Relaxed structures from a DFT study of interstitial Cu at the I1 stacking fault on (0001) in GaN (P63mc)

They can include metastable forms and reference structures, such as a clean host or a free molecule. Learned potentials proposed many of the starting structures, and made any amorphous part.

A guest at one site (CuGa108N108, charge +1), relaxed in r2SCAN:
217
Lattice="9.551 -5.5143 0 0 11.0286 0 -1.5918 0.9191 23.3344" pbc="T T T"
Ga 4.776 -2.756 0.003
Ga 7.96 -2.756 0.005
Ga 0.001 0.001 0.004
Ga 3.184 0.001 0.003
Ga 6.368 0.001 0.003
Ga 1.593 2.758 0.004
Ga 4.776 2.758 0.003
Ga 7.96 2.758 0.003
Ga 0.001 5.515 0.004
Ga 3.184 5.515 0.003
Ga 6.368 5.515 0.004
Ga 1.593 8.273 0.003
N 4.776 -2.756 1.954
N 7.96 -2.756 1.957
N 0.001 0.001 1.956
N 3.185 0.001 1.954
N 6.368 0.001 1.954
N 1.593 2.758 1.956
N 4.776 2.758 1.954
N 7.96 2.758 1.954
N 0.001 5.515 1.955
N 3.184 5.515 1.954
N 6.368 5.515 1.955
N 1.593 8.273 1.954
Ga 6.367 -3.675 2.586
Ga 1.593 -0.919 2.586
Ga 4.777 -0.918 2.585
Ga 7.96 -0.917 2.586
Ga 0.001 1.839 2.589
Ga 3.186 1.839 2.586
Ga 6.368 1.839 2.586
Ga 1.593 4.597 2.586
Ga 4.776 4.596 2.585
Ga 7.959 4.595 2.586
Ga 0.001 7.354 2.585
Ga 3.185 7.353 2.586
N 6.366 -3.675 4.542
N 1.594 -0.92 4.542
N 4.777 -0.918 4.539
N 7.959 -0.916 4.542
N 0.001 1.839 4.548
N 3.187 1.839 4.542
N 6.368 1.839 4.54
N 1.594 4.599 4.542
N 4.776 4.596 4.539
N 7.959 4.594 4.542
N 0.001 7.354 4.539
N 3.185 7.353 4.54
Ga 4.773 -2.755 5.17
Ga 7.955 -2.753 5.165
Ga 3.187 0 5.168
Ga 6.365 0.003 5.17
Ga 1.598 2.761 5.165
Ga 4.779 2.76 5.17
Ga 7.96 2.755 5.17
Ga 0.001 5.518 5.168
Ga 3.187 5.517 5.17
Ga 6.366 5.514 5.168
Ga 1.593 8.269 5.17
Ga 0.001 11.024 5.165
N 4.772 -2.754 7.128
N 7.952 -2.751 7.128
N 3.189 -0.001 7.126
N 6.364 0.004 7.128
N 1.601 2.763 7.128
N 4.781 2.761 7.128
N 7.96 2.753 7.128
N 0.001 5.52 7.126
N 3.189 5.518 7.128
N 6.364 5.513 7.126
N 1.593 8.267 7.128
N 0.001 11.02 7.128
Ga 1.603 -0.926 7.744
Ga 7.958 -0.906 7.744
Ga 0.001 1.839 7.707
Ga 3.196 1.834 7.744
Ga 1.594 4.609 7.744
Ga 7.95 4.589 7.744
Ga 6.357 7.349 7.744
Ga 4.778 -0.919 7.764
Ga 6.368 1.839 7.762
Ga 4.774 4.595 7.764
Ga 0.001 7.356 7.764
Ga 3.185 7.353 7.762
N 4.777 -0.918 9.725
N 7.953 -0.887 9.709
N 0.001 1.839 9.653
N 3.215 1.83 9.709
N 6.368 1.839 9.722
N 1.6 4.627 9.709
N 4.776 4.596 9.725
N 7.937 4.575 9.709
N 6.338 7.344 9.709
N 0.001 7.354 9.725
N 3.185 7.353 9.722
N 1.616 10.089 9.709
Ga 7.868 -2.703 10.277
Ga 1.685 2.811 10.277
Ga 0.001 10.923 10.277
Ga 3.189 -0.002 10.361
Ga 6.356 0.014 10.365
Ga 7.955 2.741 10.365
Ga 4.794 2.763 10.365
Ga 0.001 5.521 10.361
Ga 3.197 5.528 10.364
Ga 6.364 5.513 10.361
Ga 1.598 8.255 10.365
Ga 4.759 8.277 10.365
Cu 0.001 1.839 11.659
N 7.91 -2.727 12.348
N 3.212 -0.015 12.319
N 6.369 0.007 12.321
N 1.643 2.787 12.348
N 4.781 2.755 12.321
N 7.955 2.755 12.321
N 0.001 5.547 12.319
N 3.184 5.521 12.321
N 6.341 5.499 12.319
N 1.598 8.27 12.321
N 4.771 8.269 12.321
N 0.001 10.971 12.348
Ga 6.33 -1.815 12.987
Ga 4.789 0.925 12.977
Ga 7.95 0.929 12.977
Ga 3.223 3.699 12.987
Ga 6.366 3.664 12.977
Ga 1.603 6.443 12.977
Ga 4.764 6.439 12.977
Ga 0.001 9.147 12.987
Ga 3.187 9.178 12.977
Ga 1.684 0.867 13.051
Ga 0.001 3.783 13.051
Ga 7.868 6.381 13.051
N 3.184 -1.838 14.925
N 6.362 -1.834 14.93
N 4.777 0.92 14.925
N 7.96 0.92 14.925
N 3.191 3.681 14.93
N 6.368 3.677 14.925
N 1.593 6.434 14.925
N 4.776 6.435 14.925
N 0.001 9.184 14.93
N 1.601 0.915 14.959
N 0.001 3.687 14.959
N 7.951 6.429 14.959
Ga 7.95 -2.75 15.583
Ga 3.201 -0.009 15.594
Ga 6.369 0.004 15.578
Ga 1.603 2.764 15.583
Ga 4.779 2.756 15.578
Ga 7.957 2.757 15.578
Ga 0.001 5.535 15.594
Ga 3.184 5.519 15.578
Ga 6.351 5.506 15.594
Ga 1.596 8.271 15.578
Ga 4.774 8.27 15.578
Ga 0.001 11.018 15.583
N 4.776 -2.757 17.522
N 7.959 -2.755 17.523
N 0.001 0 17.523
N 3.188 -0.001 17.53
N 6.369 0.002 17.522
N 1.594 2.759 17.523
N 4.777 2.757 17.522
N 7.959 2.758 17.522
N 0.001 5.52 17.53
N 3.184 5.516 17.522
N 6.364 5.513 17.53
N 1.594 8.273 17.522
Ga 7.959 -4.595 18.167
Ga 3.185 -1.84 18.171
Ga 6.367 -1.836 18.168
Ga 1.593 0.92 18.167
Ga 4.779 0.921 18.171
Ga 7.958 0.922 18.171
Ga 0.001 3.678 18.167
Ga 3.186 3.678 18.168
Ga 6.368 3.675 18.171
Ga 1.595 6.436 18.171
Ga 4.774 6.435 18.171
Ga 0.001 9.19 18.168
N 7.96 -4.594 20.112
N 3.185 -1.838 20.115
N 6.368 -1.837 20.113
N 1.593 0.92 20.112
N 4.777 0.92 20.115
N 7.959 0.92 20.115
N 0.001 3.677 20.112
N 3.185 3.677 20.112
N 6.368 3.677 20.115
N 1.593 6.435 20.115
N 4.776 6.435 20.115
N 0.001 9.191 20.112
Ga 4.777 -2.756 20.755
Ga 7.96 -2.756 20.753
Ga 0.001 0.001 20.753
Ga 3.184 0.001 20.753
Ga 6.368 0.001 20.755
Ga 1.593 2.758 20.753
Ga 4.776 2.758 20.755
Ga 7.96 2.758 20.755
Ga 0.001 5.515 20.754
Ga 3.185 5.515 20.755
Ga 6.368 5.515 20.754
Ga 1.593 8.273 20.755
N 4.777 -2.756 22.703
N 7.96 -2.756 22.702
N 0.001 0.001 22.701
N 3.184 0.001 22.701
N 6.368 0.001 22.703
N 1.592 2.758 22.701
N 4.776 2.758 22.702
N 7.96 2.758 22.702
N 0.001 5.515 22.702
N 3.185 5.515 22.702
N 6.369 5.516 22.702
N 1.593 8.273 22.702

A guest at one site (CuGa108N108, charge +1), relaxed in r2SCAN:
217
Lattice="9.551 -5.5143 0 0 11.0286 0 -1.5918 0.9191 23.3344" pbc="T T T"
Ga 4.777 -2.757 0.013
Ga 7.96 -2.757 0.012
Ga 0.001 0 0.011
Ga 3.185 0 0.011
Ga 6.368 0 0.013
Ga 1.593 2.758 0.011
Ga 4.776 2.758 0.011
Ga 7.96 2.758 0.013
Ga 0.001 5.515 0.013
Ga 3.184 5.515 0.013
Ga 6.368 5.515 0.013
Ga 1.593 8.272 0.011
N 4.777 -2.757 1.96
N 7.96 -2.757 1.959
N 0.001 0 1.959
N 3.185 0 1.958
N 6.368 0 1.96
N 1.593 2.758 1.959
N 4.776 2.757 1.959
N 7.96 2.758 1.96
N 0.001 5.515 1.96
N 3.184 5.514 1.96
N 6.368 5.515 1.96
N 1.593 8.272 1.959
Ga 6.368 -3.676 2.597
Ga 1.593 -0.918 2.596
Ga 4.776 -0.919 2.597
Ga 7.96 -0.919 2.597
Ga 0.001 1.838 2.596
Ga 3.185 1.838 2.596
Ga 6.368 1.839 2.596
Ga 1.593 4.595 2.597
Ga 4.776 4.595 2.597
Ga 7.96 4.596 2.597
Ga 0.001 7.353 2.597
Ga 3.184 7.353 2.596
N 6.368 -3.676 4.548
N 1.593 -0.918 4.547
N 4.777 -0.919 4.547
N 7.96 -0.918 4.548
N 0.001 1.839 4.548
N 3.185 1.838 4.547
N 6.368 1.839 4.546
N 1.593 4.596 4.548
N 4.776 4.595 4.547
N 7.96 4.596 4.548
N 0.001 7.353 4.547
N 3.185 7.353 4.546
Ga 4.776 -2.757 5.179
Ga 7.96 -2.757 5.18
Ga 0.001 0 5.18
Ga 3.185 0 5.18
Ga 6.368 0.001 5.179
Ga 1.593 2.758 5.18
Ga 4.777 2.757 5.179
Ga 7.959 2.757 5.179
Ga 0.001 5.516 5.18
Ga 3.184 5.515 5.179
Ga 6.368 5.514 5.18
Ga 1.594 8.272 5.179
N 4.776 -2.758 7.133
N 7.959 -2.756 7.135
N 0.001 -0.001 7.135
N 3.187 -0.001 7.135
N 6.369 0.002 7.133
N 1.594 2.758 7.135
N 4.777 2.756 7.133
N 7.958 2.758 7.133
N 0.001 5.518 7.135
N 3.184 5.516 7.133
N 6.366 5.513 7.135
N 1.595 8.272 7.133
Ga 1.595 -0.92 7.761
Ga 4.781 -0.921 7.761
Ga 7.96 -0.916 7.761
Ga 0.001 1.839 7.76
Ga 3.187 1.837 7.761
Ga 6.368 1.839 7.767
Ga 1.593 4.598 7.761
Ga 4.772 4.593 7.762
Ga 7.958 4.594 7.761
Ga 0.001 7.358 7.762
Ga 3.185 7.353 7.767
Ga 6.366 7.352 7.761
N 1.598 -0.918 9.72
N 4.788 -0.925 9.718
N 7.963 -0.914 9.72
N 0.001 1.839 9.719
N 3.187 1.834 9.72
N 6.368 1.839 9.727
N 1.59 4.6 9.72
N 4.765 4.589 9.718
N 7.955 4.596 9.72
N 6.366 7.348 9.72
N 0.001 7.366 9.718
N 3.185 7.353 9.727
Ga 7.957 -2.755 10.332
Ga 3.199 -0.008 10.329
Ga 1.596 2.76 10.332
Ga 0.001 5.532 10.329
Ga 6.354 5.506 10.329
Ga 0.001 11.025 10.332
Ga 6.372 0.001 10.354
Ga 4.775 2.754 10.354
Ga 7.958 2.76 10.354
Ga 3.181 5.515 10.354
Ga 1.595 8.275 10.354
Ga 4.778 8.268 10.354
N 7.952 -2.752 12.301
N 3.224 -0.022 12.293
N 6.376 0 12.317
N 1.601 2.762 12.301
N 4.772 2.751 12.317
N 7.957 2.764 12.317
N 3.177 5.514 12.317
N 6.329 5.492 12.293
N 0.001 5.56 12.293
N 1.596 8.279 12.317
N 4.781 8.266 12.317
N 0.001 11.019 12.301
Ga 1.66 0.88 12.878
Ga 0.001 3.755 12.878
Ga 7.893 6.395 12.878
Ga 6.363 -1.834 12.954
Ga 4.792 0.919 12.958
Ga 7.953 0.933 12.958
Ga 3.19 3.68 12.954
Ga 6.36 3.664 12.958
Ga 1.6 6.447 12.958
Ga 4.761 6.433 12.958
Ga 0.001 9.184 12.954
Ga 3.193 9.178 12.958
Cu 0.001 1.839 14.321
N 6.336 -1.819 14.913
N 1.642 0.891 14.93
N 4.781 0.923 14.913
N 7.955 0.921 14.913
N 0.001 3.734 14.93
N 3.217 3.695 14.913
N 6.369 3.671 14.913
N 1.598 6.436 14.913
N 4.772 6.437 14.913
N 7.911 6.405 14.93
N 0.001 9.153 14.913
N 3.183 9.186 14.913
Ga 7.856 -2.697 15.647
Ga 3.222 -0.021 15.574
Ga 6.365 0.016 15.567
Ga 7.949 2.747 15.567
Ga 1.697 2.818 15.647
Ga 4.791 2.753 15.567
Ga 3.188 5.53 15.567
Ga 6.331 5.493 15.574
Ga 0.001 5.558 15.574
Ga 1.604 8.261 15.567
Ga 4.762 8.267 15.567
Ga 0.001 10.909 15.647
N 4.776 -2.757 17.515
N 3.189 -0.002 17.517
N 6.368 0.001 17.515
N 4.778 2.758 17.515
N 7.96 2.757 17.515
N 0.001 5.52 17.517
N 3.185 5.516 17.515
N 6.364 5.512 17.517
N 1.593 8.271 17.515
N 7.951 -2.751 17.551
N 1.602 2.763 17.551
N 0.001 11.018 17.551
Ga 6.349 -1.827 18.187
Ga 1.603 0.913 18.176
Ga 4.778 0.922 18.169
Ga 7.957 0.92 18.169
Ga 0.001 3.689 18.176
Ga 3.204 3.688 18.187
Ga 6.37 3.674 18.169
Ga 1.596 6.434 18.169
Ga 4.775 6.436 18.169
Ga 7.95 6.428 18.176
Ga 0.001 9.169 18.187
Ga 3.183 9.188 18.169
N 7.959 -4.595 20.115
N 3.184 -1.838 20.112
N 6.364 -1.835 20.122
N 1.594 0.919 20.114
N 4.776 0.92 20.112
N 7.959 0.919 20.112
N 0.001 3.678 20.115
N 3.189 3.679 20.122
N 6.369 3.676 20.112
N 1.594 6.433 20.112
N 4.776 6.435 20.112
N 0.001 9.186 20.122
Ga 7.959 -2.756 20.76
Ga 0.001 -0.001 20.76
Ga 3.186 -0.001 20.76
Ga 6.368 0.003 20.763
Ga 1.594 2.758 20.76
Ga 4.78 2.757 20.763
Ga 7.958 2.755 20.763
Ga 0.001 5.517 20.76
Ga 3.185 5.518 20.763
Ga 6.367 5.514 20.76
Ga 1.595 8.27 20.763
Ga 4.773 8.271 20.763
N 4.776 -2.757 22.706
N 7.96 -2.757 22.704
N 0.001 0 22.703
N 3.185 0 22.704
N 6.368 0.001 22.706
N 1.593 2.758 22.703
N 4.777 2.757 22.706
N 7.959 2.757 22.706
N 0.001 5.515 22.704
N 3.185 5.516 22.706
N 6.368 5.515 22.704
N 1.593 8.271 22.706

A guest at one site (CuGa108N108, charge +1), relaxed in r2SCAN:
217
Lattice="9.551 -5.5143 0 0 11.0286 0 -1.5918 0.9191 23.3344" pbc="T T T"
Ga 3.18 -0.001 -0.002
Ga 1.589 2.756 -0.001
Ga 4.772 2.756 -0.002
N 7.956 -2.759 1.948
N 6.364 -0.001 1.948
N 7.956 2.756 1.948
N -0.004 5.513 1.948
N 3.18 5.513 1.949
N 6.364 5.513 1.948
N 1.588 8.27 1.948
N 4.772 8.27 1.948
N -0.004 11.027 1.949
N 3.18 -0.001 1.95
N 1.589 2.756 1.951
N 4.772 2.756 1.95
Ga 4.773 -0.921 2.58
Ga 7.956 -0.921 2.579
Ga -0.005 1.836 2.58
Ga 3.18 1.837 2.583
Ga 6.365 1.836 2.58
Ga 1.588 4.595 2.58
Ga 4.772 4.595 2.58
Ga 7.955 4.594 2.579
Ga -0.004 7.351 2.58
Ga 3.18 7.352 2.579
Ga 6.364 7.351 2.58
Ga 1.588 10.107 2.58
N 4.774 -0.922 4.536
N 7.956 -0.921 4.533
N -0.006 1.836 4.536
N 3.18 1.837 4.542
N 6.366 1.836 4.536
N 1.587 4.596 4.536
N 4.773 4.596 4.536
N 7.955 4.594 4.533
N -0.004 7.351 4.534
N 3.18 7.352 4.533
N 6.364 7.351 4.534
N 1.587 10.106 4.536
Ga 7.953 -2.757 5.164
Ga 3.18 -0.007 5.159
Ga 6.366 -0.003 5.162
Ga 1.583 2.759 5.159
Ga 4.777 2.759 5.159
Ga 7.959 2.757 5.164
Ga -0.006 5.515 5.164
Ga 3.18 5.515 5.161
Ga 6.367 5.515 5.164
Ga 1.588 8.267 5.164
Ga 4.772 8.267 5.164
Ga -0.006 11.026 5.161
N 7.951 -2.756 7.122
N 3.18 -0.011 7.121
N 6.368 -0.004 7.12
N 1.58 2.761 7.121
N 4.78 2.761 7.121
N 7.96 2.758 7.122
N -0.008 5.516 7.122
N 3.18 5.517 7.12
N 6.368 5.516 7.122
N 1.588 8.265 7.122
N 4.772 8.265 7.122
N -0.008 11.025 7.12
Ga 4.782 -0.928 7.738
Ga -0.015 1.832 7.738
Ga 3.18 1.837 7.701
Ga 6.375 1.832 7.738
Ga 1.587 4.606 7.738
Ga 4.774 4.606 7.738
Ga 1.578 10.1 7.738
Ga 7.958 -0.922 7.758
Ga 7.954 4.593 7.758
Ga -0.004 7.351 7.756
Ga 3.18 7.353 7.758
Ga 6.364 7.351 7.756
N 3.18 1.837 9.646
N 4.795 -0.942 9.703
N 7.956 -0.921 9.719
N -0.034 1.827 9.703
N 6.394 1.827 9.703
N 1.581 4.625 9.703
N 4.779 4.625 9.703
N 7.955 4.593 9.719
N -0.004 7.351 9.715
N 3.18 7.352 9.719
N 6.364 7.351 9.715
N 1.565 10.086 9.703
Ga 3.18 -0.108 10.271
Ga 1.496 2.809 10.271
Ga 4.864 2.809 10.271
Ga 7.938 -2.754 10.358
Ga 6.368 -0.004 10.355
Ga 7.973 2.76 10.358
Ga -0.016 5.526 10.358
Ga 3.18 5.518 10.355
Ga 6.376 5.526 10.358
Ga 1.583 8.253 10.358
Ga 4.777 8.253 10.358
Ga -0.008 11.024 10.355
Cu 3.181 1.837 11.652
N 7.951 -2.762 12.314
N 3.18 -0.059 12.342
N 6.391 -0.017 12.313
N 1.538 2.784 12.342
N 4.822 2.785 12.342
N 7.961 2.752 12.314
N -0.003 5.519 12.314
N 3.18 5.545 12.313
N 6.363 5.519 12.314
N 1.583 8.267 12.314
N 4.777 8.267 12.314
N -0.031 11.011 12.313
Ga 6.366 -1.853 12.971
Ga 1.497 0.865 13.045
Ga 4.864 0.864 13.045
Ga 7.968 0.922 12.971
Ga -0.042 3.697 12.981
Ga 6.402 3.697 12.981
Ga 3.18 3.781 13.045
Ga 1.578 6.44 12.971
Ga 4.782 6.44 12.971
Ga 7.943 6.437 12.971
Ga 3.18 9.145 12.981
Ga -0.006 9.176 12.971
N 6.364 -1.84 14.919
N 7.956 0.918 14.919
N -0.01 3.678 14.924
N 6.37 3.678 14.924
N 1.588 6.432 14.919
N 4.772 6.432 14.919
N 7.955 6.432 14.919
N -0.003 9.189 14.919
N 3.18 9.182 14.924
N 1.58 0.913 14.953
N 4.78 0.913 14.953
N 3.18 3.685 14.953
Ga 7.953 -2.761 15.572
Ga 3.18 -0.013 15.577
Ga 6.381 -0.011 15.588
Ga 1.578 2.761 15.577
Ga 4.782 2.761 15.577
Ga 7.958 2.754 15.572
Ga -0.003 5.516 15.572
Ga 3.18 5.532 15.588
Ga 6.363 5.516 15.572
Ga 1.585 8.269 15.572
Ga 4.775 8.269 15.572
Ga -0.02 11.017 15.588
N 7.955 -2.76 17.516
N 3.18 -0.003 17.517
N 6.368 -0.004 17.524
N 1.587 2.756 17.517
N 4.773 2.756 17.517
N 7.956 2.755 17.516
N -0.003 5.514 17.516
N 3.18 5.517 17.524
N 6.363 5.514 17.516
N 1.587 8.27 17.516
N 4.773 8.27 17.516
N -0.007 11.025 17.524
Ga 6.365 -1.842 18.165
Ga 1.588 0.917 18.161
Ga 4.773 0.917 18.161
Ga 7.958 0.918 18.165
Ga -0.005 3.676 18.162
Ga 3.18 3.676 18.161
Ga 6.365 3.676 18.162
Ga 1.586 6.434 18.165
Ga 4.774 6.434 18.165
Ga 7.953 6.433 18.165
Ga -0.004 9.186 18.165
Ga 3.18 9.187 18.162
N 6.364 -1.84 20.109
N 1.588 0.918 20.106
N 4.772 0.918 20.106
N 7.956 0.918 20.109
N -0.004 3.675 20.107
N 3.18 3.675 20.106
N 6.364 3.675 20.107
N 1.588 6.432 20.109
N 4.773 6.432 20.109
N 7.955 6.432 20.109
N -0.003 9.189 20.109
N 3.18 9.189 20.107
Ga 7.956 -2.758 20.749
Ga 3.18 -0.001 20.747
Ga 6.364 -0.001 20.747
Ga 1.588 2.756 20.747
Ga 4.772 2.756 20.747
Ga 7.956 2.756 20.749
Ga -0.003 5.512 20.749
Ga 3.18 5.513 20.748
Ga 6.364 5.513 20.749
Ga 1.589 8.27 20.749
Ga 4.772 8.27 20.749
Ga -0.003 11.027 20.748
N 7.956 -2.758 22.697
N 3.18 -0.001 22.695
N 6.364 -0.001 22.695
N 1.588 2.756 22.696
N 4.772 2.756 22.695
N 7.956 2.756 22.696
N -0.003 5.512 22.697
N 3.18 5.513 22.696
N 6.364 5.513 22.696
N 1.588 8.27 22.696
N 4.772 8.27 22.696
N -0.003 11.027 22.696
Ga 6.364 -1.839 23.331
Ga 4.772 0.918 23.331
Ga 7.956 0.918 23.331
Ga 6.364 3.675 23.332
Ga 1.589 6.432 23.332
Ga 4.772 6.432 23.331
Ga 7.956 6.432 23.332
Ga -0.004 9.189 23.331
Ga 3.18 9.189 23.332
